Relaxed structures from a DFT study of the midpoint of the slip by 1/2[1-11] on (110) in a random bcc W0.917Ru0.083 alloy

They can include metastable forms and reference structures, such as a clean host or a free molecule. Learned potentials proposed many of the starting structures, and made any amorphous part.

The alloy (Ru6W66), relaxed in r2SCAN with the slip held at 50% of its length:
72
Lattice="7.294 -5.1576 0 1.8235 10.3152 0 -1.3676 0 13.5763" pbc="T T T"
W 5.926 -1.262 1.213
W 5.008 1.279 1.219
W 6.842 -3.88 1.25
W 3.199 -1.302 1.256
W 2.288 1.256 1.281
W 7.795 1.336 1.293
W 1.361 3.86 1.267
W 4.112 3.858 1.267
W 6.854 3.873 1.284
W 3.148 6.416 1.273
W 5.929 6.442 1.287
Ru 2.314 9.019 1.422
Ru 4.091 7.791 3.411
W 5.025 -2.575 3.499
W 1.36 0.019 3.514
W 4.095 -0.016 3.484
W 6.835 0.004 3.497
W 0.452 2.598 3.494
W 3.195 2.583 3.502
W 5.926 2.575 3.491
W 2.296 5.189 3.509
W 4.996 5.175 3.513
W 7.756 5.154 3.508
W 1.379 7.722 3.545
W 6.841 -3.864 5.737
W 3.174 -1.305 5.737
W 5.92 -1.292 5.726
W 2.277 1.29 5.727
W 4.997 1.285 5.742
W 7.728 1.29 5.74
W 1.387 3.876 5.749
W 4.122 3.859 5.708
W 6.833 3.865 5.731
W 5.905 6.463 5.701
W 2.291 9.023 5.723
Ru 3.162 6.415 5.792
W 4.981 5.137 7.939
W 5.012 -2.586 7.958
W 1.373 0.005 7.967
W 4.103 -0.013 7.968
W 6.84 0.002 7.963
W 0.44 2.579 7.976
Ru 3.174 2.579 7.961
W 5.935 2.59 7.963
W 2.276 5.174 7.979
W 7.73 5.167 7.975
W 1.379 7.74 7.965
W 4.122 7.737 7.993
W 3.194 -1.285 10.191
W 5.906 -1.3 10.197
W -0.442 1.281 10.204
W 2.28 1.295 10.199
W 5.003 1.304 10.162
W 1.376 3.863 10.183
W 4.124 3.895 10.192
W 6.844 3.861 10.218
W 0.45 6.44 10.204
Ru 5.936 6.446 10.217
W 3.179 6.452 10.2
W 2.277 9.028 10.212
Ru 4.102 -0.005 12.315
W 5.067 -2.585 12.446
W 1.395 0.004 12.425
W 6.832 0 12.432
W 5.883 2.531 12.405
W 0.451 2.578 12.416
W 3.197 2.586 12.406
W 2.287 5.16 12.418
W 4.13 7.763 12.415
W 4.997 5.149 12.456
W 7.733 5.127 12.465
W 1.373 7.747 12.517

The alloy (Ru6W66), relaxed in r2SCAN with the slip held at 50% of its length:
72
Lattice="7.294 -5.1576 0 1.8235 10.3152 0 0.4559 -1.2894 13.5696" pbc="T T T"
Ru 1.834 -1.311 0.963
W 5.464 -3.872 1.116
W 4.592 -1.303 1.099
W 7.321 -1.277 1.086
W 3.639 1.234 1.065
W 0.923 1.291 1.114
W 6.392 1.299 1.079
W 5.443 3.823 1.103
W 2.732 3.868 1.109
W 8.199 3.882 1.113
W 1.854 6.488 1.092
W 4.56 6.459 1.168
W 3.167 -1.279 3.438
W 6.86 -3.913 3.512
W 5.909 -1.32 3.505
W 2.31 1.328 3.521
W 5.02 1.307 3.499
W 7.741 1.301 3.497
W 1.353 3.866 3.545
W 4.123 3.886 3.531
W 6.827 3.892 3.528
Ru 5.915 6.564 3.494
W 2.293 9.028 3.469
W 3.182 6.401 3.577
W 4.996 -2.597 5.742
W 7.744 -2.584 5.748
W 1.376 -0.003 5.732
W 4.094 -0.015 5.72
W 5.931 2.567 5.726
W 8.657 2.582 5.744
Ru 5.004 5.143 5.749
W 2.257 5.16 5.746
W 7.735 5.163 5.721
W 4.112 7.743 5.722
W 6.808 0.003 5.757
W 3.217 2.583 5.774
W 6.802 3.851 7.942
W 6.826 -3.878 7.959
W 3.194 -1.276 7.964
W 5.926 -1.301 7.973
W 2.263 1.29 7.981
Ru 5 1.285 7.963
W 7.754 1.295 7.965
W 1.367 3.866 7.973
W 4.103 3.884 7.984
W 3.211 6.448 7.954
W 5.948 6.452 7.995
W 2.264 9.036 7.972
W 5 -2.571 10.19
W 7.723 -2.585 10.217
W 1.381 0.002 10.209
W 4.121 -0.005 10.217
W 6.826 0.017 10.173
W 3.202 2.569 10.197
W 5.946 2.606 10.212
W 8.66 2.57 10.196
W 2.27 5.146 10.198
W 5.012 5.156 10.204
Ru 7.766 5.16 10.237
W 4.104 7.741 10.206
W 3.19 -1.297 12.435
Ru 5.94 -1.298 12.42
W 2.282 1.283 12.426
W 5.008 1.294 12.425
W 7.74 1.273 12.421
W 1.381 3.862 12.427
W 4.117 3.88 12.438
W 3.19 6.439 12.429
W 5.949 6.449 12.431
W 2.266 9.026 12.426
W 6.843 -3.878 12.455
W 6.836 3.865 12.477

The alloy (Ru6W66), relaxed in r2SCAN with the slip held at 50% of its length:
72
Lattice="7.294 -5.1576 0 1.8235 10.3152 0 -0.4559 1.2894 13.5703" pbc="T T T"
W 4.583 -1.293 1.127
W 7.294 -1.273 1.081
W 0.911 1.298 1.098
W 3.649 1.251 1.075
W 6.391 1.294 1.118
W 2.735 3.87 1.094
W 5.468 3.857 1.092
W 8.214 3.857 1.119
W 4.553 6.441 1.096
W 1.847 6.466 1.107
W 7.284 6.457 1.091
Ru 3.67 8.985 1.128
Ru 5.424 7.739 3.199
W 6.388 -2.57 3.345
W 5.44 -0.045 3.318
W 2.75 0.05 3.343
W 1.832 2.582 3.309
W 4.551 2.588 3.337
W 7.273 2.597 3.345
W 0.91 5.191 3.337
W 3.66 5.165 3.313
W 6.39 5.193 3.322
W 1.847 10.3 3.29
W 2.765 7.742 3.455
W 4.974 -2.613 5.648
W 1.373 -0.005 5.733
W 6.836 -0.019 5.74
W 3.188 2.546 5.744
W 5 5.141 5.731
W 7.744 5.166 5.737
W 4.088 0.006 5.783
W 0.466 2.594 5.757
W 5.906 2.579 5.791
W 2.308 5.173 5.768
W 1.346 7.718 5.758
Ru 4.114 7.776 5.776
W 5.904 6.432 7.935
W 6.817 -3.853 7.979
W 3.212 -1.301 7.995
W 5.908 -1.291 7.966
W 2.28 1.307 7.987
W 5.018 1.275 7.993
W 7.75 1.28 7.988
W 1.353 3.872 7.985
Ru 4.083 3.872 7.978
W 6.84 3.87 7.978
W 3.195 6.462 7.968
W 2.3 9.027 7.967
Ru 5.026 -2.582 10.203
W 1.366 0.003 10.211
W 4.092 0.015 10.209
W 6.811 -0.006 10.222
W 0.467 2.581 10.21
W 3.204 2.569 10.233
W 5.918 2.599 10.184
W 2.292 5.146 10.2
W 5.033 5.181 10.212
W 7.748 5.151 10.195
W 1.362 7.727 10.2
W 4.103 7.738 10.195
W 6.838 -3.88 12.448
W 3.204 -1.276 12.441
W 5.929 -1.305 12.449
W 2.271 1.289 12.443
Ru 5.025 1.286 12.445
W 7.761 1.29 12.441
W 1.366 3.863 12.434
W 4.104 3.872 12.439
W 6.835 3.851 12.437
W 3.201 6.453 12.43
W 2.278 9.021 12.436
W 5.929 6.434 12.454

The alloy (Ru6W66), relaxed in r2SCAN with the slip held at 50% of its length:
72
Lattice="7.294 -5.1576 0 1.8235 10.3152 0 1.3676 0 13.5693" pbc="T T T"
W 4.583 -1.288 1.094
W 7.285 -1.275 1.095
W 0.912 1.292 1.112
W 3.654 1.261 1.091
W 6.39 1.295 1.121
W 2.735 3.865 1.103
W 5.469 3.859 1.118
W 8.203 3.863 1.117
W 4.557 6.422 1.1
W 1.84 6.461 1.111
W 7.284 6.454 1.115
Ru 3.689 9.001 1.142
Ru 5.444 7.826 3.227
W 6.386 -2.585 3.342
W 5.456 -0.011 3.328
W 8.21 0.003 3.345
W 1.824 2.596 3.32
W 9.131 5.154 3.315
W 2.745 7.718 3.35
W 2.731 0.017 3.352
W 4.562 2.585 3.358
W 7.287 2.573 3.352
W 3.671 5.177 3.351
W 6.371 5.165 3.353
W 3.608 1.27 5.544
W 8.219 3.897 5.528
Ru 4.579 6.449 5.505
W 7.231 6.448 5.547
W 3.659 9.001 5.531
W 4.554 -1.304 5.572
W 7.268 -1.295 5.561
W 0.913 1.306 5.582
W 6.397 1.282 5.61
W 5.481 3.823 5.642
W 2.766 3.896 5.576
W 1.788 6.447 5.591
W 7.696 5.13 7.945
W 5.001 5.184 7.901
W 4.074 7.754 7.927
W 5.053 -2.562 8.003
W 7.771 -2.584 7.988
W 1.363 0.006 7.995
W 4.118 0.011 7.996
W 6.837 0.001 7.994
W 3.207 2.577 7.982
W 8.675 2.581 7.972
W 2.253 5.133 8.026
Ru 5.904 2.564 8.098
Ru 6.847 -3.868 10.226
W 3.194 -1.293 10.217
W 5.914 -1.278 10.205
W 8.636 -1.301 10.24
W 2.295 1.292 10.215
W 5.031 1.282 10.246
W 7.744 1.303 10.211
W 4.115 3.866 10.21
W 6.845 3.897 10.209
W 9.568 3.864 10.194
W 3.196 6.44 10.198
W 5.919 6.446 10.184
W 5.032 -2.567 12.445
W 4.086 -0.007 12.441
Ru 6.853 -0.005 12.432
W 3.19 2.573 12.446
W 5.923 2.583 12.441
W 8.657 2.568 12.441
W 2.29 5.158 12.442
W 5.026 5.167 12.433
W 4.101 7.729 12.431
W 7.76 -2.594 12.451
W 1.368 -0.012 12.455
W 7.75 5.15 12.455

The alloy (Ru6W66), relaxed in r2SCAN with the slip held at 50% of its length:
72
Lattice="7.294 -5.1576 0 1.8235 10.3152 0 -1.3676 0 13.5748" pbc="T T T"
W 5.462 -3.862 1.121
Ru 1.867 -1.313 1.14
W 4.583 -1.298 1.1
W 7.287 -1.272 1.102
W 0.912 1.295 1.107
W 3.653 1.258 1.097
W 6.39 1.295 1.111
W 2.737 3.868 1.098
W 5.466 3.854 1.111
W 8.202 3.867 1.118
W 4.554 6.421 1.091
W 1.838 6.465 1.113
Ru 3.618 -2.5 3.23
W 6.391 -2.587 3.348
W 0.014 -0.009 3.337
W 5.456 -0.015 3.338
W 1.831 2.588 3.332
W 4.561 2.587 3.343
W 7.288 2.58 3.344
W 0.915 5.16 3.342
W 3.667 5.189 3.344
W 2.727 0.014 3.352
W 6.374 5.177 3.357
W 2.741 7.719 3.379
W 5.441 -3.861 5.555
W 1.844 -1.307 5.559
W 4.543 -1.322 5.578
W 7.286 -1.296 5.569
W 0.919 1.295 5.572
W 3.644 1.277 5.566
W 6.365 1.284 5.568
W 2.747 3.883 5.56
W 5.471 3.868 5.572
W 8.192 3.876 5.576
W 1.799 6.457 5.566
Ru 4.562 6.435 5.66
Ru 4.538 2.578 7.683
W 6.406 -2.569 7.79
W -0.02 -0.005 7.784
W 2.757 0.001 7.798
W 5.469 0.006 7.829
W 1.831 2.56 7.827
W 7.272 2.603 7.826
W 3.589 5.135 7.783
W 0.915 5.172 7.778
W 6.358 5.153 7.833
W 2.746 7.746 7.786
W 3.68 -2.586 7.879
W 3.155 -1.285 10.208
W -0.444 1.307 10.203
W 5.048 1.324 10.153
W 1.378 3.862 10.212
W 4.126 3.883 10.178
W 6.862 3.899 10.244
W 0.437 6.433 10.213
W 3.221 6.44 10.192
W 2.276 9.008 10.235
W 5.862 -1.311 10.255
W 2.268 1.275 10.268
Ru 5.937 6.446 10.35
W 1.359 -0.003 12.44
Ru 4.1 0.004 12.445
W 6.845 -0.001 12.442
W 3.197 2.583 12.43
W 5.914 2.558 12.444
W 2.294 5.162 12.443
W 1.373 7.726 12.444
W 5.021 -2.589 12.454
W 0.45 2.576 12.465
W 5.019 5.145 12.457
W 7.764 5.141 12.493
W 4.112 7.755 12.476

The alloy (Ru6W66), relaxed in r2SCAN with the slip held at 50% of its length:
72
Lattice="7.294 -5.1576 0 1.8235 10.3152 0 0.4559 -1.2894 13.5722" pbc="T T T"
W 5.459 -3.849 1.11
W 4.56 -1.3 1.059
W 7.294 -1.283 1.114
W 0.899 1.297 1.106
W 3.644 1.263 1.124
W 6.398 1.289 1.138
W 2.739 3.87 1.114
W 5.468 3.857 1.118
W 8.206 3.864 1.133
W 4.568 6.425 1.094
W 1.847 6.465 1.128
Ru 1.871 -1.318 1.167
Ru 3.629 -2.506 3.238
W 7.307 -5.165 3.335
W 6.383 -2.582 3.336
W 5.451 -0.015 3.341
W 1.829 2.59 3.341
W 3.665 5.187 3.345
W 2.731 0.024 3.358
W 8.206 -0.002 3.358
W 4.56 2.586 3.351
W 7.294 2.579 3.351
W 6.369 5.176 3.358
W 2.746 7.715 3.381
W 5.483 3.858 5.549
W 5.453 -3.855 5.554
W 1.842 -1.295 5.565
W 4.547 -1.312 5.588
W 7.288 -1.288 5.577
W 0.909 1.297 5.589
W 3.638 1.281 5.577
W 6.356 1.288 5.594
W 2.757 3.872 5.593
W 8.203 3.867 5.575
Ru 4.528 6.424 5.647
W 1.807 6.453 5.586
W 7.283 -5.153 7.793
W 3.664 -2.573 7.84
W 6.37 -2.577 7.832
W 2.754 0.006 7.811
W 5.471 -0.023 7.833
W 8.201 -0.002 7.806
W 1.809 2.584 7.82
Ru 4.542 2.578 7.802
W 7.299 2.59 7.811
W 6.341 5.145 7.767
W 3.643 5.171 7.815
W 2.751 7.734 7.802
Ru 5.458 -3.917 9.933
W 1.824 -1.289 10.04
W 0.924 1.301 10.03
W 6.385 1.327 9.996
W 2.736 3.872 10.016
W 5.482 3.903 10.021
W 8.209 3.894 10.043
W 1.804 6.452 10.042
W 4.575 -1.267 10.124
W 7.271 -1.333 10.094
W 3.665 1.261 10.062
W 4.558 6.443 10.054
W 6.821 -3.876 12.367
W 3.165 -1.267 12.432
W 5.011 1.248 12.438
W 1.383 3.868 12.448
W 4.123 3.873 12.435
W 5.944 6.501 12.439
W 2.275 1.294 12.477
W 7.744 1.254 12.46
W 6.842 3.825 12.468
W 3.205 6.424 12.463
W 2.268 9.019 12.499
Ru 5.96 -1.264 12.592

The alloy (Ru6W66), relaxed in r2SCAN with the slip held at 50% of its length:
72
Lattice="7.2937 -5.1574 0 1.8234 10.3149 0 -1.3676 0 13.5742" pbc="T T T"
W 6.807 -3.865 1.237
W 3.171 -1.283 1.228
W 4.107 3.873 1.214
W 3.187 6.421 1.208
W 5.928 -1.274 1.312
W 2.246 1.27 1.306
W 5.013 1.284 1.261
W 7.789 1.32 1.276
W 1.374 3.853 1.277
W 6.844 3.869 1.279
W 5.955 6.456 1.289
Ru 2.281 9.031 1.402
W 5.002 -2.573 3.502
W 1.369 -0.01 3.511
W 4.093 -0.003 3.508
W 6.846 0.008 3.509
Ru 0.447 2.56 3.518
W 3.196 2.574 3.492
W 5.928 2.591 3.492
W 2.269 5.138 3.478
W 4.998 5.162 3.5
W 7.77 5.162 3.51
W 1.394 7.713 3.536
W 4.1 7.729 3.484
W 6.838 -3.873 5.747
W 3.181 -1.313 5.735
W 5.942 -1.301 5.719
W 2.271 1.299 5.724
W 5.013 1.282 5.734
W 7.741 1.286 5.741
W 1.393 3.897 5.747
W 4.102 3.854 5.707
W 6.827 3.873 5.738
W 5.955 6.456 5.711
W 2.275 9.036 5.744
Ru 3.235 6.421 5.759
Ru 4.945 5.165 7.837
W 4.995 -2.604 7.965
W 1.371 0.001 7.968
W 4.106 -0.004 7.96
W 6.833 -0.007 7.968
W 0.45 2.573 7.963
W 3.202 2.602 7.957
W 5.933 2.576 7.979
W 2.258 5.163 7.986
W 7.728 5.164 7.999
W 1.378 7.734 7.962
W 4.126 7.737 7.995
W 3.189 -1.284 10.197
W 5.923 -1.313 10.2
W -0.44 1.288 10.196
W 2.286 1.309 10.191
W 5.018 1.295 10.184
W 1.376 3.869 10.194
W 4.115 3.914 10.188
W 6.828 3.885 10.191
W 0.464 6.446 10.213
W 3.198 6.457 10.168
W 2.273 9.021 10.21
Ru 5.93 6.436 10.271
Ru 2.29 5.17 12.308
W 5.033 -2.589 12.445
W 1.39 0.018 12.412
W 4.112 -0.039 12.428
W 6.837 0.006 12.43
W 0.478 2.617 12.446
W 3.217 2.58 12.418
W 5.897 2.57 12.397
W 4.058 7.695 12.397
W 4.977 5.134 12.471
W 7.729 5.161 12.452
W 1.36 7.782 12.497

The alloy (Ru6W66), relaxed in r2SCAN with the slip held at 50% of its length:
72
Lattice="7.2937 -5.1574 0 1.8234 10.3149 0 0.4559 -1.2894 13.5724" pbc="T T T"
Ru 1.808 -1.342 0.944
W 5.473 -3.886 1.053
W 4.562 -1.286 1.098
W 7.328 -1.286 1.109
W 3.605 1.245 1.146
W 0.911 1.314 1.15
W 6.38 1.296 1.082
W 2.747 3.877 1.079
W 5.44 3.873 1.093
W 8.196 3.863 1.111
W 1.858 6.48 1.062
W 4.574 6.494 1.135
W 3.181 -1.302 3.425
W 6.832 -3.876 3.502
W 5.933 -1.289 3.533
W 5.007 1.265 3.495
W 7.785 1.285 3.483
W 4.087 3.811 3.493
W 1.372 3.853 3.526
W 6.828 3.857 3.545
W 5.901 6.482 3.5
W 2.299 9.079 3.458
Ru 2.282 1.316 3.634
W 3.198 6.412 3.559
W 4.992 -2.597 5.739
W 7.76 -2.587 5.749
W 1.371 -0.007 5.725
W 4.092 0.006 5.734
W 6.834 -0.001 5.743
W 5.935 2.557 5.725
W 8.66 2.588 5.743
W 2.28 5.15 5.739
W 7.768 5.17 5.713
W 4.096 7.758 5.731
W 3.225 2.599 5.771
Ru 5.053 5.126 5.775
Ru 6.775 3.872 7.837
W 6.818 -3.888 7.964
W 3.186 -1.285 7.963
W 5.925 -1.293 7.963
W 2.273 1.286 7.972
W 5.026 1.304 7.969
W 7.755 1.284 7.981
W 1.362 3.865 7.977
W 4.091 3.869 8
W 3.205 6.444 7.951
W 5.946 6.452 7.996
W 2.258 9.033 7.988
W 5.003 -2.563 10.208
W 7.736 -2.595 10.208
W 1.382 0 10.21
W 4.113 0.017 10.198
W 6.836 0.009 10.206
W 3.192 2.579 10.205
W 5.933 2.613 10.226
W 8.646 2.593 10.173
W 2.285 5.144 10.213
W 5.041 5.161 10.154
W 4.099 7.735 10.203
Ru 7.774 5.157 10.283
W 6.837 -3.869 12.448
W 5.911 -1.295 12.44
W 2.292 1.298 12.443
W 5.008 1.28 12.443
W 7.749 1.299 12.43
W 1.356 3.868 12.435
Ru 4.112 3.902 12.431
W 5.915 6.422 12.411
W 3.179 6.45 12.393
W 2.289 9.029 12.431
W 3.188 -1.285 12.459
W 6.834 3.849 12.461

The alloy (Ru6W66), relaxed in r2SCAN with the slip held at 50% of its length:
72
Lattice="7.2937 -5.1574 0 1.8234 10.3149 0 -0.4559 1.2894 13.5713" pbc="T T T"
W 4.558 -1.294 1.119
W 7.314 -1.285 1.097
W 0.893 1.297 1.077
W 3.625 1.276 1.083
W 6.39 1.288 1.099
W 2.737 3.867 1.1
W 5.449 3.873 1.077
W 8.204 3.867 1.112
W 1.857 6.457 1.084
W 4.559 6.459 1.142
W 7.287 6.45 1.095
Ru 3.651 9.014 1.109
Ru 1.822 2.544 3.208
W 6.378 -2.573 3.327
W 5.462 -0.01 3.315
W 2.739 0.069 3.339
W 4.586 2.578 3.315
W 7.314 2.571 3.311
W 3.605 5.102 3.299
W 0.911 5.158 3.34
W 6.381 5.172 3.345
W 1.856 10.312 3.305
W 2.742 7.721 3.423
W 5.441 7.722 3.379
W 5.018 -2.559 5.72
W 6.848 -0.012 5.745
W 0.479 2.606 5.696
W 3.179 2.567 5.676
W 5.917 2.578 5.746
W 5.021 5.116 5.721
W 1.359 -0.036 5.751
W 4.074 -0.028 5.757
W 2.325 5.217 5.768
W 7.76 5.166 5.766
W 1.365 7.738 5.764
Ru 4.132 7.723 5.903
Ru 5.869 6.442 7.875
W 6.82 -3.853 7.978
W 3.214 -1.296 8.014
W 5.903 -1.316 7.969
W 2.28 1.3 7.953
W 5.008 1.289 7.972
W 7.738 1.284 7.99
W 1.367 3.861 7.953
W 4.117 3.895 7.97
W 6.842 3.86 7.997
W 3.176 6.45 7.994
W 2.285 9.027 7.988
W 1.366 0 10.208
W 4.093 0.017 10.211
W 6.825 -0.017 10.207
W 0.47 2.574 10.193
W 3.198 2.59 10.196
W 5.928 2.586 10.211
W 2.282 5.15 10.211
W 5.014 5.192 10.227
W 7.729 5.176 10.178
W 1.38 7.724 10.224
W 4.127 7.74 10.171
Ru 5.04 -2.567 10.278
W 6.844 -3.865 12.439
W 3.17 -1.304 12.447
W 5.918 -1.287 12.449
W 2.276 1.289 12.435
W 5.004 1.276 12.444
W 7.739 1.288 12.445
W 1.375 3.882 12.43
W 4.107 3.856 12.443
W 6.845 3.875 12.437
Ru 3.199 6.468 12.443
W 2.268 9.035 12.421
W 5.926 6.436 12.467

The alloy (Ru6W66), relaxed in r2SCAN with the slip held at 50% of its length:
72
Lattice="7.2937 -5.1574 0 1.8234 10.3149 0 1.3676 0 13.5653" pbc="T T T"
W 4.57 -1.293 1.106
W 7.317 -1.29 1.132
W 0.903 1.297 1.1
W 3.618 1.281 1.124
W 6.382 1.29 1.109
W 2.736 3.871 1.092
W 5.451 3.869 1.098
W 8.2 3.871 1.119
W 4.571 6.445 1.129
W 7.296 6.446 1.11
W 1.849 6.456 1.091
Ru 3.634 9.028 1.095
W 6.366 -2.592 3.35
W 5.467 -0.007 3.331
W 8.214 0.009 3.34
Ru 1.814 2.573 3.342
W 4.567 2.574 3.332
W 7.301 2.585 3.331
W 3.637 5.135 3.321
W 9.138 5.163 3.341
W 5.457 7.743 3.32
W 2.743 -0.022 3.352
W 6.381 5.163 3.355
W 2.738 7.727 3.357
W 7.314 -1.3 5.548
W 3.633 1.295 5.524
Ru 4.594 6.45 5.453
W 4.547 -1.321 5.575
W 0.917 1.312 5.585
W 6.394 1.255 5.575
W 5.467 3.841 5.557
W 2.785 3.914 5.571
W 8.209 3.875 5.589
W 1.825 6.44 5.585
W 7.288 6.438 5.624
W 3.622 9.036 5.586
W 5.007 5.175 7.915
W 4.1 7.735 7.94
W 5.043 -2.563 8.043
W 7.74 -2.606 7.978
W 1.355 0.011 8.016
W 4.093 0.012 7.963
W 6.829 0.004 7.996
W 3.192 2.588 7.96
W 5.939 2.608 7.992
W 8.706 2.565 8.003
W 2.243 5.133 8.018
Ru 7.666 5.125 7.963
Ru 6.852 -3.863 10.246
W 3.189 -1.293 10.219
W 5.917 -1.277 10.209
W 8.652 -1.311 10.231
W 2.297 1.291 10.211
W 5.016 1.311 10.215
W 7.746 1.303 10.224
W 4.108 3.879 10.199
W 6.84 3.903 10.231
W 9.568 3.877 10.196
W 3.212 6.43 10.217
W 5.937 6.443 10.161
W 4.998 -2.602 12.44
W 7.744 -2.579 12.447
W 1.372 0.009 12.439
W 4.103 -0.001 12.433
W 3.2 2.596 12.449
W 5.926 2.568 12.441
W 8.668 2.587 12.439
W 2.263 5.16 12.444
Ru 5.015 5.175 12.426
W 4.095 7.743 12.415
W 6.828 -0.011 12.455
W 7.751 5.146 12.459

The alloy (Ru6W66), relaxed in r2SCAN with the slip held at 50% of its length:
72
Lattice="7.2937 -5.1574 0 1.8234 10.3149 0 -1.3676 0 13.5717" pbc="T T T"
W 5.472 -3.874 1.103
Ru 1.809 -1.301 1.075
W 4.569 -1.293 1.1
W 7.315 -1.288 1.134
W 0.906 1.303 1.089
W 3.62 1.281 1.134
W 6.384 1.292 1.105
W 2.737 3.873 1.105
W 5.449 3.868 1.106
W 8.2 3.874 1.109
W 4.569 6.449 1.13
W 1.849 6.458 1.101
W 3.632 -2.575 3.32
W 6.373 -2.581 3.328
W 0.03 -0.001 3.324
W 2.744 -0.024 3.345
W 5.463 -0.005 3.348
W 4.565 2.577 3.339
W 7.299 2.588 3.337
W 3.633 5.133 3.338
W 0.914 5.168 3.342
Ru 1.821 2.571 3.365
W 6.373 5.167 3.363
W 2.743 7.719 3.382
W 7.306 -1.301 5.549
W 5.482 -3.862 5.55
W 1.831 -1.291 5.582
W 4.547 -1.317 5.576
W 0.908 1.289 5.565
W 3.631 1.297 5.557
W 6.381 1.276 5.571
W 2.768 3.897 5.585
W 5.477 3.855 5.59
W 8.197 3.878 5.576
W 1.809 6.442 5.572
Ru 4.612 6.442 5.621
Ru 6.379 5.213 7.678
W 6.378 -2.58 7.766
W -0.029 -0.015 7.814
W 2.704 0.008 7.79
W 5.442 -0.002 7.786
W 1.806 2.567 7.781
W 4.579 2.611 7.815
W 7.281 2.573 7.837
W 0.912 5.144 7.811
W 3.61 5.135 7.824
W 2.772 7.727 7.758
W 3.669 -2.594 7.924
W 6.852 3.917 10.116
W 3.207 -1.271 10.233
W 5.912 -1.321 10.211
W -0.401 1.32 10.23
W 2.289 1.303 10.226
W 5.032 1.313 10.22
W 1.37 3.869 10.215
W 3.22 6.45 10.168
W 2.259 9.02 10.217
W 4.091 3.887 10.297
W 0.459 6.42 10.251
Ru 5.868 6.416 10.278
W 5.009 -2.586 12.432
W 1.373 -0.003 12.448
W 6.826 -0.003 12.449
W 7.75 5.161 12.437
W 1.347 7.747 12.409
W 4.1 -0.01 12.468
W 0.463 2.598 12.466
W 3.19 2.568 12.453
W 5.934 2.588 12.457
Ru 2.281 5.18 12.473
W 5.027 5.15 12.461
W 4.077 7.716 12.462

The alloy (Ru6W66), relaxed in r2SCAN with the slip held at 50% of its length:
72
Lattice="7.2937 -5.1574 0 1.8234 10.3149 0 0.4559 -1.2894 13.5695" pbc="T T T"
W 5.471 -3.865 1.101
Ru 1.817 -1.303 1.096
W 4.569 -1.299 1.091
W 7.312 -1.296 1.13
W 0.903 1.302 1.093
W 3.612 1.288 1.147
W 6.378 1.291 1.12
W 2.727 3.874 1.106
W 5.454 3.871 1.125
W 8.21 3.87 1.119
W 4.578 6.445 1.129
W 1.847 6.462 1.127
W 7.32 -5.156 3.328
W 3.633 -2.567 3.326
W 6.373 -2.582 3.331
W 5.464 -0.004 3.348
W 8.209 0.008 3.347
W 4.562 2.576 3.341
W 7.304 2.588 3.342
W 3.633 5.135 3.339
W 2.741 -0.019 3.352
Ru 1.813 2.567 3.363
W 6.376 5.164 3.363
W 2.748 7.713 3.389
W 5.497 -3.859 5.561
W 1.819 -1.28 5.585
W 4.554 -1.313 5.576
W 7.311 -1.298 5.562
W 0.911 1.287 5.593
W 3.634 1.296 5.567
W 6.377 1.283 5.579
W 5.468 3.846 5.565
W 2.76 3.894 5.598
W 8.194 3.878 5.592
W 1.82 6.445 5.588
Ru 4.603 6.426 5.629
Ru 6.299 5.172 7.71
W 7.277 -5.15 7.82
W 3.661 -2.573 7.823
W 6.367 -2.601 7.809
W 2.742 -0.001 7.799
W 5.474 -0.008 7.795
W 8.2 -0.009 7.813
W 1.824 2.579 7.814
W 4.567 2.604 7.817
W 7.296 2.579 7.82
W 2.743 7.728 7.792
W 3.638 5.15 7.851
Ru 5.475 -3.879 10.002
W 1.802 -1.281 10.043
W 7.278 -1.318 10.037
W 0.94 1.294 10.032
W 3.655 1.261 10.014
W 6.381 1.31 10.041
W 8.174 3.934 10.005
W 1.828 6.446 10.047
W 4.599 6.457 9.987
W 4.569 -1.276 10.051
W 5.475 3.846 10.097
W 2.747 3.899 10.099
W 6.81 -3.888 12.39
W 5 1.295 12.443
W 6.835 3.83 12.444
W 3.207 6.4 12.41
W 5.896 6.445 12.441
W 3.204 -1.273 12.456
W 5.918 -1.265 12.494
W 2.292 1.33 12.465
W 7.758 1.29 12.482
W 1.357 3.879 12.454
W 2.293 9.01 12.457
Ru 4.1 3.895 12.579

The alloy (Ru6W66), relaxed in r2SCAN with the slip held at 50% of its length:
72
Lattice="7.2937 -5.1574 0 1.8234 10.3149 0 -1.3676 0 13.5742" pbc="T T T"
W 3.196 -1.285 1.214
W 2.275 1.264 1.208
W 7.719 1.293 1.237
W 4.083 3.874 1.228
W 6.878 -3.837 1.276
W 5.932 -1.288 1.279
W 5.043 1.299 1.289
W 6.839 3.883 1.312
W 3.157 6.428 1.306
W 5.925 6.442 1.261
W 2.285 9.01 1.277
Ru 1.37 3.873 1.402
W 5.017 -2.567 3.492
W 1.357 -0.019 3.478
W 4.086 0.005 3.5
W 6.859 0.005 3.51
W 0.482 2.555 3.536
W 3.188 2.571 3.484
W 5.914 2.585 3.502
W 2.281 5.148 3.511
W 5.005 5.154 3.508
W 7.758 5.166 3.509
Ru 1.359 7.718 3.518
W 4.108 7.731 3.492
W 6.83 -3.871 5.741
W 3.19 -1.303 5.707
W 5.915 -1.284 5.738
W 5.043 1.299 5.711
W 7.75 1.284 5.747
W 4.093 3.845 5.735
W 1.363 3.879 5.744
W 6.853 3.857 5.719
W 5.924 6.44 5.734
W 3.183 6.457 5.724
W 2.304 9.054 5.747
Ru 2.323 1.263 5.759
Ru 4.033 0.007 7.837
W 5.021 -2.581 7.979
W 1.346 0.006 7.986
W 6.816 0.006 7.999
W 0.467 2.576 7.962
W 3.214 2.58 7.995
W 5.907 2.553 7.965
W 2.283 5.158 7.968
W 5.017 5.153 7.96
W 7.745 5.151 7.968
W 1.362 7.73 7.963
W 4.114 7.759 7.957
W 5.916 -1.273 10.191
W 3.203 -1.243 10.188
W -0.448 1.288 10.213
W 2.286 1.299 10.168
W 6.835 3.844 10.2
W 1.362 3.864 10.21
W 4.101 3.873 10.197
W 0.471 6.445 10.196
W 3.198 6.466 10.191
W 5.93 6.452 10.184
W 2.287 9.027 10.194
Ru 5.018 1.279 10.271
Ru 1.378 0.013 12.308
W 4.986 -2.587 12.397
W 3.147 2.537 12.397
W 5.945 2.568 12.445
W 5.023 5.119 12.428
W 2.302 5.176 12.412
W 7.749 5.164 12.43
W 4.128 7.737 12.418
W 1.389 7.775 12.446
W 4.065 -0.024 12.471
W 6.818 0.004 12.452
W 0.448 2.624 12.497
